Relaxed surfaces of V2CuNiSi2 (Pmn21)

Miller indices refer to the conventional cell with roughly a = 3.6 Å, b = 6.0 Å, c = 7.0 Å. A slab's termination, or an adsorbate's site, needn't be the most stable one. Unless it was free, the lattice is the bulk crystal's, which may come from another functional.

A (110) slab (16 Cu, 16 Ni, 32 Si and 32 V atoms), relaxed in r2SCAN:
96
Lattice="7.042 0 0 0 13.9762 0 0 0 26.4667" pbc="T T F"
V 1.106 4.827 7.515
V 1.106 11.815 7.515
Cu 4.08 5.359 7.702
Cu 4.08 12.348 7.702
Si 0.936 2.431 7.766
Si 0.936 9.419 7.766
Si 6.161 6.305 7.931
Si 6.161 13.293 7.931
Ni 3.01 3.176 8.323
Ni 3.01 10.164 8.323
V 6.042 3.824 8.703
V 6.042 10.812 8.703
V 2.314 0.639 8.888
V 2.314 7.627 8.888
Ni 6.664 1.198 9.114
Ni 6.664 8.186 9.114
Si 4.501 1.805 9.289
Si 4.501 8.793 9.289
Si 2.631 5.18 9.38
Si 2.631 12.168 9.38
Cu 0.446 5.863 9.807
Cu 0.446 12.851 9.807
V 4.729 6.45 10.12
V 4.729 13.438 10.12
V 1.128 3.223 10.267
V 1.128 10.212 10.267
Cu 3.993 3.8 10.6
Cu 3.993 10.788 10.6
Si 0.963 0.822 10.962
Si 0.963 7.81 10.962
Si 6.116 4.53 11.07
Si 6.116 11.518 11.07
Ni 3.153 1.461 11.248
Ni 3.153 8.45 11.248
V 5.928 2.078 11.625
V 5.928 9.066 11.625
V 2.425 5.851 11.815
V 2.425 12.839 11.815
Ni 6.644 6.477 12.184
Ni 6.644 13.465 12.184
Si 2.599 3.389 12.38
Si 2.599 10.377 12.38
Si 4.494 0.134 12.514
Si 4.494 7.122 12.514
Cu 0.469 4.083 12.812
Cu 0.469 11.071 12.812
V 4.659 4.695 13.133
V 4.659 11.683 13.133
V 1.138 1.489 13.334
V 1.138 8.477 13.334
Cu 3.99 2.101 13.655
Cu 3.99 9.089 13.655
Si 0.973 6.051 13.953
Si 0.973 13.039 13.953
Si 6.12 2.795 14.087
Si 6.12 9.784 14.087
Ni 3.123 6.696 14.283
Ni 3.123 13.684 14.283
V 5.946 0.333 14.651
V 5.946 7.321 14.651
V 2.407 4.106 14.842
V 2.407 11.094 14.842
Ni 6.674 4.723 15.219
Ni 6.674 11.711 15.219
Si 2.595 1.654 15.397
Si 2.595 8.643 15.397
Si 4.484 5.362 15.504
Si 4.484 12.35 15.504
Cu 0.472 2.384 15.867
Cu 0.472 9.372 15.867
V 4.649 2.961 16.2
V 4.649 9.949 16.2
V 1.208 6.722 16.347
V 1.208 13.71 16.347
Cu 3.967 0.321 16.66
Cu 3.967 7.309 16.66
Si 6.152 1.004 17.087
Si 6.152 7.992 17.087
Si 0.98 4.379 17.178
Si 0.98 11.367 17.178
Ni 3.143 4.986 17.352
Ni 3.143 11.975 17.352
V 5.835 5.545 17.579
V 5.835 12.533 17.579
V 2.521 2.36 17.764
V 2.521 9.348 17.764
Ni 6.531 3.008 18.144
Ni 6.531 9.996 18.144
Si 2.64 6.868 18.536
Si 2.64 13.856 18.536
Si 4.457 3.753 18.701
Si 4.457 10.741 18.701
Cu 0.559 0.825 18.764
Cu 0.559 7.813 18.764
V 4.627 1.357 18.952
V 4.627 8.346 18.952

A (111) slab (16 Cu, 16 Ni, 32 Si and 32 V atoms), relaxed in r2SCAN with the first 38 atoms held:
96
Lattice="7.8543 0 0 3.0812 13.6323 0 0 0 25.449" pbc="T T F"
Cu 6.73 4.448 10.65
Cu 8.271 11.264 10.65
Si 0.784 3.291 11.115
Si 2.325 10.107 11.115
Si 4.711 3.582 11.264
Si 6.252 10.398 11.264
V 6.564 1.815 11.384
V 8.105 8.631 11.384
V 3.797 1.272 11.75
V 5.338 8.088 11.75
Si 7.192 6.359 11.889
Si 8.732 13.175 11.889
Si 3.264 6.558 11.992
Si 4.805 13.374 11.992
Ni 5.188 5.474 12.503
Ni 6.728 12.291 12.503
V 2.637 4.221 12.623
V 4.177 11.037 12.623
Cu 1.263 1.861 12.826
Cu 2.803 8.677 12.826
Ni 9.115 6.573 13.068
Ni 10.656 13.389 13.068
V 7.724 4.239 13.277
V 9.265 11.056 13.277
Cu 5.19 3.021 13.423
Cu 6.73 9.837 13.423
Si 7.098 1.864 13.888
Si 8.638 8.68 13.888
Si 3.171 2.155 14.038
Si 4.711 8.971 14.038
V 5.023 0.387 14.157
V 6.564 7.204 14.157
V 3.797 6.661 14.523
V 5.338 13.477 14.523
Si 5.651 4.932 14.663
Si 7.192 11.748 14.663
Si 1.724 5.131 14.765
Si 3.264 11.947 14.765
Cu 4.29 4.331 7.459
Cu 5.83 11.148 7.459
Ni 2.593 2.488 7.69
Ni 4.133 9.304 7.69
V 1.349 0.271 7.906
Cu 8.205 5.868 7.928
V 2.889 7.087 7.906
Cu 9.746 12.684 7.928
Si 2.201 4.668 8.083
Si 3.742 11.484 8.083
Si 6.25 4.905 8.397
Si 7.791 11.721 8.397
V 8.116 3.195 8.718
V 9.657 10.011 8.718
Si 7.154 0.979 9.032
Si 8.695 7.795 9.032
Si 3.35 1.058 9.139
V 5.341 2.65 9.133
Si 4.891 7.874 9.139
V 6.881 9.467 9.133
Ni 5.211 0.006 9.718
Ni 6.752 6.822 9.718
V 4.117 5.588 9.815
V 5.657 12.404 9.815
Cu 2.798 3.3 10.018
Cu 4.338 10.117 10.018
Ni 1.284 1.183 10.297
Ni 2.825 7.999 10.297
V 1.432 5.661 10.475
V 2.973 12.478 10.475
Ni 3.638 4.018 15.256
Ni 5.178 10.834 15.256
V 1.094 2.808 15.425
V 2.634 9.624 15.425
Cu 7.587 0.449 15.624
Cu 9.128 7.265 15.624
Ni 7.57 5.205 15.828
Ni 9.111 12.021 15.828
V 6.241 2.872 16.1
V 7.781 9.688 16.1
Cu 3.655 1.613 16.261
Cu 5.196 8.429 16.261
Si 5.566 0.414 16.844
V 5.021 5.786 16.786
Si 7.107 7.23 16.844
V 6.562 12.602 16.786
Si 1.661 0.687 17.068
V 2.29 5.243 17.137
Si 3.201 7.503 17.068
V 3.83 12.059 17.137
Si 4.141 3.589 17.515
Si 5.681 10.406 17.515
Si 7.981 3.992 17.632
Si 9.522 10.808 17.632
Ni 2.03 2.798 17.79
Ni 3.571 9.614 17.79
V 7.412 1.673 17.912
V 8.953 8.489 17.912

A (101) slab (16 Cu, 16 Ni, 32 Si and 32 V atoms), relaxed in r2SCAN with the first 40 atoms held:
96
Lattice="7.8543 0 0 0 12.1216 0 0 0 26.462" pbc="T T F"
Cu 5.19 0.652 11.087
Cu 1.263 5.409 11.087
Cu 5.19 6.713 11.087
Cu 1.263 11.469 11.087
Si 5.651 2.918 11.314
Si 1.724 3.142 11.314
Si 5.651 8.979 11.314
Si 1.724 9.203 11.314
Si 3.171 0.164 12.029
Si 7.098 5.897 12.029
Si 3.171 6.224 12.029
Si 7.098 11.958 12.029
Ni 3.647 2.413 12.265
Ni 7.574 3.648 12.265
Ni 3.647 8.474 12.265
Ni 7.574 9.709 12.265
V 1.096 1.353 12.944
V 5.023 4.707 12.944
V 1.096 7.414 12.944
V 5.023 10.768 12.944
V 6.184 1.669 13.518
V 2.257 4.392 13.518
V 6.184 7.73 13.518
V 2.257 10.453 13.518
Cu 3.649 0.652 14.205
Cu 7.576 5.409 14.205
Cu 3.649 6.713 14.205
Cu 7.576 11.469 14.205
Si 4.11 2.918 14.433
Si 0.183 3.142 14.433
Si 4.11 8.979 14.433
Si 0.183 9.203 14.433
Si 1.63 0.164 15.148
Si 5.557 5.897 15.148
Si 1.63 6.224 15.148
Si 5.557 11.958 15.148
Ni 2.107 2.413 15.383
Ni 6.034 3.648 15.383
Ni 2.107 8.474 15.383
Ni 6.034 9.709 15.383
V 1.407 1.66 7.603
V 5.334 4.401 7.603
V 1.407 7.721 7.603
V 5.334 10.462 7.603
Cu 6.682 0.713 8.015
Cu 2.755 5.347 8.015
Cu 6.682 6.774 8.015
Cu 2.755 11.408 8.015
Si 7.241 2.981 8.124
Si 3.314 3.08 8.124
Si 7.241 9.042 8.124
Si 3.314 9.141 8.124
Si 4.611 0.297 8.815
Si 0.684 5.764 8.815
Si 4.611 6.358 8.815
Si 0.684 11.825 8.815
Ni 5.219 2.417 9.191
Ni 1.292 3.644 9.191
Ni 5.219 8.478 9.191
Ni 1.292 9.705 9.191
V 2.56 1.322 9.832
V 6.487 4.738 9.832
V 2.56 7.383 9.832
V 6.487 10.799 9.832
V 7.732 1.665 10.396
V 3.805 4.396 10.396
V 7.732 7.726 10.396
V 3.805 10.456 10.396
V 7.407 1.349 16.087
V 3.48 4.712 16.087
V 7.407 7.41 16.087
V 3.48 10.772 16.087
V 4.695 1.661 16.628
V 0.768 4.4 16.628
V 4.695 7.721 16.628
V 0.768 10.461 16.628
Cu 2.082 0.604 17.333
Cu 6.009 5.457 17.333
Cu 2.082 6.665 17.333
Cu 6.009 11.517 17.333
Si 2.624 2.789 17.584
Si 6.551 3.272 17.584
Si 2.624 8.85 17.584
Si 6.551 9.332 17.584
Ni 0.553 2.358 18.342
Ni 4.48 3.703 18.342
Ni 0.553 8.419 18.342
Ni 4.48 9.763 18.342
Si 0.063 0.124 18.461
Si 3.99 5.937 18.461
Si 0.063 6.184 18.461
Si 3.99 11.998 18.461
V 5.831 1.448 18.899
V 1.903 4.613 18.899
V 5.831 7.509 18.899
V 1.903 10.674 18.899

A (100) slab (12 Cu, 12 Ni, 24 Si and 24 V atoms), relaxed in r2SCAN:
72
Lattice="7.042 0 0 0 12.1216 0 0 0 23.2564" pbc="T T F"
Si 2.709 5.892 7.104
Si 2.709 11.953 7.104
Si 0.901 2.971 7.154
Si 0.901 9.032 7.154
Cu 0.519 0.675 7.275
Cu 0.519 6.736 7.275
V 4.684 1.384 7.385
Ni 3.065 3.679 7.412
V 5.847 4.347 7.408
V 4.684 7.445 7.385
Ni 3.065 9.74 7.412
V 5.847 10.408 7.408
Si 6.153 0.162 8.978
V 2.404 1.641 8.953
Ni 6.66 2.412 9.028
V 1.194 4.695 8.965
Cu 3.969 5.429 9.025
Si 6.153 6.223 8.978
V 2.404 7.702 8.953
Ni 6.66 8.473 9.028
V 1.194 10.756 8.965
Cu 3.969 11.489 9.025
Si 4.473 3.131 9.062
Si 4.473 9.192 9.062
Cu 0.462 0.652 10.743
Si 0.987 2.928 10.743
Cu 0.462 6.713 10.743
Si 0.987 8.989 10.743
V 4.673 1.35 10.767
Ni 3.121 3.653 10.78
V 5.95 4.392 10.754
Si 2.594 5.909 10.76
V 4.673 7.411 10.767
Ni 3.121 9.714 10.78
V 5.95 10.453 10.754
Si 2.594 11.97 10.76
Si 6.115 0.152 12.496
V 2.429 1.669 12.502
Ni 6.642 2.408 12.476
Si 4.508 3.133 12.514
V 1.152 4.711 12.489
Cu 3.983 5.408 12.513
Si 6.115 6.213 12.496
V 2.429 7.73 12.502
Ni 6.642 8.468 12.476
Si 4.508 9.193 12.514
V 1.152 10.772 12.489
Cu 3.983 11.469 12.513
Cu 0.448 0.632 14.232
Si 0.952 2.93 14.195
Ni 3.139 3.649 14.228
Cu 0.448 6.693 14.232
Si 0.952 8.991 14.195
Ni 3.139 9.71 14.228
V 4.715 1.366 14.292
V 5.925 4.419 14.303
Si 2.632 5.899 14.278
V 4.715 7.427 14.292
V 5.925 10.48 14.303
Si 2.632 11.96 14.278
V 2.326 1.714 15.849
Ni 6.586 2.382 15.845
V 2.326 7.774 15.849
Ni 6.586 8.442 15.845
V 1.163 4.676 15.871
V 1.163 10.737 15.871
Cu 4.04 5.386 15.981
Cu 4.04 11.447 15.981
Si 4.422 3.09 16.102
Si 4.422 9.151 16.102
Si 6.23 0.169 16.152
Si 6.23 6.229 16.152
